Relaxed structures from a DFT study of tricarbonyl(2,3-dimethylbutadiene)ruthenium adsorbed on amorphous Al2O3 with 7.2 OH per nm²

They can include metastable forms and reference structures, such as a clean host or a free molecule. Learned potentials proposed many of the starting structures, and made any amorphous part.

A slab (Al36C9H24O64Ru), relaxed in r2SCAN+rVV10 with the first 52 atoms held:
134
Lattice="10.3634 0 0 -0.0736 10.699 0 0 0 33" pbc="T T F"
H 0.559 4.656 5
H 9.607 0.713 5.199
H 5.632 10.403 5.731
O 0.467 5.129 5.829
O 9.748 10.666 5.761
H 9.216 6.821 6.071
O 5.081 10.394 6.52
H 5.85 3.325 6.611
H 1.074 0.032 6.696
O 8.667 6.339 6.703
O 9.895 2.857 6.856
O 7.309 9.059 6.923
O 7.394 1.112 7.008
O 5.21 2.731 7.013
O 2.407 3.369 7.13
Al 9.449 4.684 7.081
Al 1.776 5.05 7.104
O 2.843 6.349 7.106
Al 8.641 10.293 7.097
O 1.708 0.529 7.281
Al 1.059 2.227 7.485
Al 5.694 1.061 7.626
O 7.882 4.029 7.639
O 9.609 8.793 7.656
Al 5.698 9.097 7.78
Al 8.473 2.212 7.85
Al 8.071 7.673 7.858
O 3.776 9.044 8.201
Al 3.864 3.176 8.336
O 0.419 4.942 8.326
O 9.387 0.712 8.424
Al 3.141 7.388 8.432
O 4.031 1.361 8.509
O 6.329 7.542 8.528
Al 2.936 10.63 8.5
O 5.972 10.427 8.972
Al 6.879 4.149 9.114
O 0.801 2.328 9.245
O 5.134 4.168 9.174
Al 10.305 8.272 9.16
O 1.593 7.613 9.329
O 9.011 7.104 9.36
O 7.605 2.534 9.503
O 2.728 4.054 9.619
Al 0.226 0.58 9.739
O 4.096 6.629 9.674
Al 0.954 4.024 9.782
O 1.936 10.629 9.955
O 7.274 5.504 10.122
Al 5.875 6.843 10.183
O 9.971 9.604 10.252
Al 4.009 4.947 10.604
Al 5.884 10.12 10.641
Al 8.891 5.934 10.698
O 10.056 4.549 10.953
Al 8.015 1.815 11.089
Al 1.993 7.269 11.086
O 9.745 1.325 11.221
O 6.375 8.449 11.19
O 4.389 10.534 11.505
O 6.887 0.55 11.577
O 2.481 5.652 11.576
O 5.234 5.975 11.621
O 0.272 7.425 11.665
Al 2.553 10.401 11.677
O 4.516 3.571 11.769
Al 10.103 9.128 11.899
O 2.736 8.538 12.065
O 7.623 3.113 12.185
O 2.307 1.441 12.277
O 8.615 5.936 12.505
O 0.889 10.227 12.533
Al 0.416 1.207 12.722
Al 3.488 2.586 12.819
Al 6.005 3.331 12.789
Al 9.682 4.369 12.807
Al 7.07 8.508 12.868
Al 5.36 0.231 13.043
O 8.822 8.623 12.964
O 0.303 2.921 13.341
Al 2.272 5.358 13.323
Al 5.127 6.146 13.325
O 5.06 1.905 13.497
O 0.55 5.515 13.538
Al 9.96 7.043 13.458
H 1.243 3.255 13.662
O 2.63 3.738 13.8
O 6.491 7.148 13.802
O 6.639 9.992 13.783
O 6.041 4.719 13.918
O 3.494 6.575 13.888
Al 2.847 8.34 13.938
O 3.946 9.93 13.922
O 9.425 0.921 13.95
Al 7.637 5.634 14.084
O 0.982 8.047 14.172
O 8.647 4.146 14.324
Al 8.055 10.649 14.658
Al 9.127 2.517 14.846
O 8.854 6.739 14.941
H 3.979 9.999 14.891
O 2.002 0.991 15.135
H 0.85 8.335 15.084
O 7.598 1.552 15.341
H 8.569 7.584 15.345
O 2.965 8.598 15.721
O 8.486 9.412 15.801
C 2.423 1.492 16.077
H 7.019 1.781 16.074
O 10.028 2.629 16.318
H 3.025 7.803 16.254
H 10.318 3.516 16.54
H 8.971 9.652 16.592
O 2.195 5.027 16.94
C 2.494 3.964 17.254
H 0.853 9.948 17.43
O 6.016 2.439 17.529
C 4.865 2.37 17.58
H 10.247 0.671 17.686
Ru 2.991 2.189 17.76
H 3.116 10.011 17.977
C 0.492 10.667 18.168
C 3.069 0.162 18.642
C 1.736 0.674 18.79
H 9.985 2.458 18.772
H -0.051 10.113 18.942
H 3.759 0.192 19.476
C 1.6 1.924 19.463
C 0.273 2.599 19.634
H 0.408 3.668 19.797
C 2.824 2.528 19.925
H 2.743 3.541 20.305
H 3.566 1.926 20.437
H 10.133 2.195 20.518

A slab (Al36C9H24O64Ru), relaxed in r2SCAN+rVV10 with the first 52 atoms held:
134
Lattice="10.3634 0 0 -0.0736 10.699 0 0 0 33" pbc="T T F"
H 0.559 4.656 5
H 9.607 0.713 5.199
H 5.632 10.403 5.731
O 0.467 5.129 5.829
O 9.748 10.666 5.761
H 9.216 6.821 6.071
O 5.081 10.394 6.52
H 5.85 3.325 6.611
H 1.074 0.032 6.696
O 8.667 6.339 6.703
O 9.895 2.857 6.856
O 7.309 9.059 6.923
O 7.394 1.112 7.008
O 5.21 2.731 7.013
O 2.407 3.369 7.13
Al 9.449 4.684 7.081
Al 1.776 5.05 7.104
O 2.843 6.349 7.106
Al 8.641 10.293 7.097
O 1.708 0.529 7.281
Al 1.059 2.227 7.485
Al 5.694 1.061 7.626
O 7.882 4.029 7.639
O 9.609 8.793 7.656
Al 5.698 9.097 7.78
Al 8.473 2.212 7.85
Al 8.071 7.673 7.858
O 3.776 9.044 8.201
Al 3.864 3.176 8.336
O 0.419 4.942 8.326
O 9.387 0.712 8.424
Al 3.141 7.388 8.432
O 4.031 1.361 8.509
O 6.329 7.542 8.528
Al 2.936 10.63 8.5
O 5.972 10.427 8.972
Al 6.879 4.149 9.114
O 0.801 2.328 9.245
O 5.134 4.168 9.174
Al 10.305 8.272 9.16
O 1.593 7.613 9.329
O 9.011 7.104 9.36
O 7.605 2.534 9.503
O 2.728 4.054 9.619
Al 0.226 0.58 9.739
O 4.096 6.629 9.674
Al 0.954 4.024 9.782
O 1.936 10.629 9.955
O 7.274 5.504 10.122
Al 5.875 6.843 10.183
O 9.971 9.604 10.252
Al 4.009 4.947 10.604
Al 5.895 10.114 10.641
Al 8.888 5.94 10.714
O 10.05 4.548 10.951
Al 8.024 1.812 11.083
Al 1.986 7.264 11.082
O 9.747 1.319 11.215
O 6.38 8.445 11.205
O 4.392 10.524 11.495
O 6.89 0.555 11.575
O 2.478 5.648 11.568
O 5.23 5.977 11.621
O 4.527 3.559 11.735
O 0.262 7.415 11.662
Al 2.555 10.388 11.685
Al 10.092 9.118 11.899
O 2.736 8.527 12.063
O 7.662 3.125 12.175
O 2.313 1.419 12.319
O 8.602 5.921 12.533
O 0.882 10.216 12.532
Al 0.403 1.195 12.715
Al 6.028 3.338 12.746
Al 3.504 2.586 12.794
Al 9.644 4.35 12.806
Al 7.066 8.493 12.894
Al 5.356 0.229 13.031
O 8.817 8.616 12.971
O 0.304 2.91 13.325
Al 2.267 5.351 13.309
Al 5.137 6.136 13.326
O 5.086 1.913 13.461
O 0.547 5.494 13.533
Al 9.954 7.022 13.46
H 1.233 3.243 13.637
O 2.656 3.736 13.782
O 6.487 7.14 13.841
O 6.628 9.997 13.794
O 9.424 0.912 13.95
O 6.042 4.699 13.885
O 3.496 6.563 13.886
Al 2.849 8.331 13.933
O 3.889 9.987 13.903
Al 7.633 5.61 14.187
O 0.99 8.029 14.172
O 8.661 4.118 14.358
Al 8.051 10.656 14.672
Al 9.192 2.505 14.888
H 3.897 10.076 14.872
O 8.882 6.742 14.953
H 0.846 8.321 15.081
O 7.659 1.559 15.415
H 8.597 7.58 15.37
H 4.466 1.894 15.658
O 3 8.607 15.703
O 8.475 9.411 15.808
H 6.951 1.833 16.011
H 3.463 3.585 15.998
O 10.218 2.529 16.276
H 3.133 7.841 16.261
H 0.423 3.291 16.391
H 5.349 0.551 16.516
O 6.863 5.164 16.499
C 4.73 1.442 16.605
H 8.891 9.664 16.634
C 6.293 4.317 17.037
C 3.363 3.722 17.068
H 2.929 4.675 17.354
C 3.783 1.408 17.688
C 3.055 2.61 17.921
Ru 5.249 3.066 18.018
H 2.755 10.246 18.008
C 3.594 0.161 18.494
H 4.437 10.269 18.504
H 1.085 2.38 18.649
C 6.63 2 18.814
C 2.049 2.741 19.022
O 7.45 1.329 19.247
H 1.922 3.786 19.305
H 3.287 0.354 19.52
C 5.032 4.154 19.574
H 2.308 2.168 19.911
O 4.87 4.798 20.507

A slab (Al36C9H24O64Ru), relaxed in r2SCAN+rVV10 with the first 52 atoms held:
134
Lattice="10.3634 0 0 -0.0736 10.699 0 0 0 33" pbc="T T F"
H 0.559 4.656 5
H 9.607 0.713 5.199
H 5.632 10.403 5.731
O 0.467 5.129 5.829
O 9.748 10.666 5.761
H 9.216 6.821 6.071
O 5.081 10.394 6.52
H 5.85 3.325 6.611
H 1.074 0.032 6.696
O 8.667 6.339 6.703
O 9.895 2.857 6.856
O 7.309 9.059 6.923
O 7.394 1.112 7.008
O 5.21 2.731 7.013
O 2.407 3.369 7.13
Al 9.449 4.684 7.081
Al 1.776 5.05 7.104
O 2.843 6.349 7.106
Al 8.641 10.293 7.097
O 1.708 0.529 7.281
Al 1.059 2.227 7.485
Al 5.694 1.061 7.626
O 7.882 4.029 7.639
O 9.609 8.793 7.656
Al 5.698 9.097 7.78
Al 8.473 2.212 7.85
Al 8.071 7.673 7.858
O 3.776 9.044 8.201
Al 3.864 3.176 8.336
O 0.419 4.942 8.326
O 9.387 0.712 8.424
Al 3.141 7.388 8.432
O 4.031 1.361 8.509
O 6.329 7.542 8.528
Al 2.936 10.63 8.5
O 5.972 10.427 8.972
Al 6.879 4.149 9.114
O 0.801 2.328 9.245
O 5.134 4.168 9.174
Al 10.305 8.272 9.16
O 1.593 7.613 9.329
O 9.011 7.104 9.36
O 7.605 2.534 9.503
O 2.728 4.054 9.619
Al 0.226 0.58 9.739
O 4.096 6.629 9.674
Al 0.954 4.024 9.782
O 1.936 10.629 9.955
O 7.274 5.504 10.122
Al 5.875 6.843 10.183
O 9.971 9.604 10.252
Al 4.009 4.947 10.604
Al 5.895 10.114 10.641
Al 8.888 5.94 10.715
O 10.049 4.548 10.951
Al 8.024 1.813 11.083
Al 1.986 7.263 11.082
O 9.748 1.319 11.215
O 6.379 8.445 11.206
O 4.392 10.525 11.493
O 6.889 0.556 11.575
O 2.478 5.647 11.569
O 5.23 5.977 11.621
O 4.528 3.558 11.734
O 0.261 7.414 11.66
Al 2.556 10.389 11.686
Al 10.092 9.117 11.899
O 2.735 8.527 12.062
O 7.666 3.127 12.175
O 2.312 1.42 12.32
O 8.6 5.92 12.534
O 0.882 10.216 12.533
Al 0.402 1.195 12.716
Al 6.029 3.34 12.743
Al 3.505 2.586 12.795
Al 9.638 4.349 12.806
Al 7.066 8.493 12.896
Al 5.358 0.231 13.029
O 8.817 8.616 12.969
O 0.303 2.91 13.326
Al 2.267 5.35 13.309
Al 5.137 6.137 13.326
O 5.09 1.914 13.459
O 0.545 5.491 13.532
Al 9.954 7.02 13.458
H 1.23 3.244 13.637
O 2.659 3.736 13.785
O 6.486 7.141 13.844
O 6.628 9.998 13.795
O 6.04 4.699 13.884
O 3.495 6.563 13.886
Al 2.849 8.331 13.932
O 3.89 9.988 13.899
O 9.422 0.914 13.951
Al 7.631 5.611 14.198
O 0.99 8.029 14.169
O 8.659 4.118 14.361
Al 8.05 10.658 14.674
Al 9.194 2.507 14.89
H 3.894 10.075 14.869
O 8.886 6.745 14.952
H 0.84 8.328 15.075
O 7.662 1.56 15.423
H 8.602 7.584 15.37
H 4.401 2.033 15.647
O 3 8.615 15.7
O 8.479 9.412 15.808
H 6.945 1.844 16.003
H 3.433 3.732 16.013
O 10.221 2.532 16.278
H 3.114 7.852 16.266
H 0.452 3.278 16.369
H 5.271 0.666 16.478
O 6.878 5.215 16.463
C 4.668 1.566 16.585
H 8.889 9.666 16.636
C 6.294 4.384 17.015
C 3.347 3.863 17.085
H 2.932 4.82 17.386
C 3.732 1.536 17.677
C 3.029 2.748 17.931
Ru 5.23 3.164 18.009
H 2.668 10.391 17.993
C 3.529 0.284 18.471
H 4.358 10.372 18.458
H 1.065 2.528 18.678
C 6.582 2.059 18.802
C 2.035 2.881 19.043
O 7.379 1.363 19.236
H 1.918 3.926 19.333
H 3.244 0.471 19.504
C 5.051 4.258 19.567
H 2.298 2.302 19.926
O 4.911 4.908 20.499

A slab (Al36C9H24O64Ru), relaxed in r2SCAN+rVV10 with the first 52 atoms held:
134
Lattice="10.3634 0 0 -0.0736 10.699 0 0 0 33" pbc="T T F"
H 0.559 4.656 5
H 9.607 0.713 5.199
H 5.632 10.403 5.731
O 0.467 5.129 5.829
O 9.748 10.666 5.761
H 9.216 6.821 6.071
O 5.081 10.394 6.52
H 5.85 3.325 6.611
H 1.074 0.032 6.696
O 8.667 6.339 6.703
O 9.895 2.857 6.856
O 7.309 9.059 6.923
O 7.394 1.112 7.008
O 5.21 2.731 7.013
O 2.407 3.369 7.13
Al 9.449 4.684 7.081
Al 1.776 5.05 7.104
O 2.843 6.349 7.106
Al 8.641 10.293 7.097
O 1.708 0.529 7.281
Al 1.059 2.227 7.485
Al 5.694 1.061 7.626
O 7.882 4.029 7.639
O 9.609 8.793 7.656
Al 5.698 9.097 7.78
Al 8.473 2.212 7.85
Al 8.071 7.673 7.858
O 3.776 9.044 8.201
Al 3.864 3.176 8.336
O 0.419 4.942 8.326
O 9.387 0.712 8.424
Al 3.141 7.388 8.432
O 4.031 1.361 8.509
O 6.329 7.542 8.528
Al 2.936 10.63 8.5
O 5.972 10.427 8.972
Al 6.879 4.149 9.114
O 0.801 2.328 9.245
O 5.134 4.168 9.174
Al 10.305 8.272 9.16
O 1.593 7.613 9.329
O 9.011 7.104 9.36
O 7.605 2.534 9.503
O 2.728 4.054 9.619
Al 0.226 0.58 9.739
O 4.096 6.629 9.674
Al 0.954 4.024 9.782
O 1.936 10.629 9.955
O 7.274 5.504 10.122
Al 5.875 6.843 10.183
O 9.971 9.604 10.252
Al 4.009 4.947 10.604
Al 5.885 10.12 10.641
Al 8.891 5.934 10.698
O 10.055 4.548 10.952
Al 8.016 1.815 11.089
Al 1.993 7.269 11.085
O 9.745 1.324 11.221
O 6.375 8.449 11.19
O 4.389 10.534 11.505
O 6.888 0.55 11.577
O 2.481 5.652 11.576
O 5.234 5.975 11.621
O 0.272 7.426 11.664
Al 2.553 10.401 11.677
O 4.516 3.57 11.768
Al 10.102 9.129 11.898
O 2.736 8.537 12.064
O 7.623 3.113 12.185
O 2.307 1.44 12.275
O 8.614 5.936 12.505
O 0.889 10.227 12.533
Al 0.416 1.206 12.723
Al 3.487 2.587 12.818
Al 6.006 3.33 12.79
Al 9.681 4.369 12.806
Al 7.07 8.507 12.868
Al 5.358 0.23 13.043
O 8.822 8.622 12.963
O 0.301 2.92 13.342
Al 2.271 5.359 13.322
Al 5.127 6.146 13.324
O 5.059 1.905 13.497
O 0.549 5.515 13.537
Al 9.96 7.043 13.457
H 1.242 3.255 13.662
O 2.629 3.739 13.798
O 6.491 7.148 13.803
O 6.637 9.99 13.783
O 6.041 4.718 13.918
O 3.495 6.575 13.888
Al 2.846 8.341 13.938
O 3.943 9.931 13.921
O 9.426 0.918 13.952
Al 7.637 5.634 14.085
O 0.983 8.045 14.172
O 8.647 4.147 14.325
Al 8.053 10.65 14.658
Al 9.125 2.516 14.843
O 8.854 6.74 14.941
H 3.973 10.002 14.891
O 2.011 1.008 15.131
H 0.858 8.32 15.089
O 7.59 1.555 15.329
H 8.568 7.586 15.344
O 2.961 8.6 15.721
O 8.479 9.415 15.805
C 2.431 1.533 16.06
H 7.009 1.795 16.057
O 10.018 2.62 16.321
H 3.027 7.807 16.256
H 10.3 3.505 16.556
H 8.995 9.651 16.578
O 2.163 5.079 16.901
C 2.474 4.02 17.22
H 0.926 9.967 17.43
C 4.87 2.477 17.533
O 6.018 2.571 17.469
H 10.294 0.672 17.683
Ru 3.002 2.256 17.732
H 3.189 10.082 17.96
C 0.555 10.684 18.166
C 3.131 0.234 18.62
C 1.788 0.718 18.777
H 9.995 2.448 18.774
H 0.025 10.126 18.945
H 3.827 0.284 19.448
C 1.63 1.967 19.447
C 0.289 2.611 19.627
H 0.401 3.685 19.781
C 2.844 2.601 19.896
H 2.744 3.612 20.273
H 3.603 2.017 20.404
H 10.17 2.204 20.521
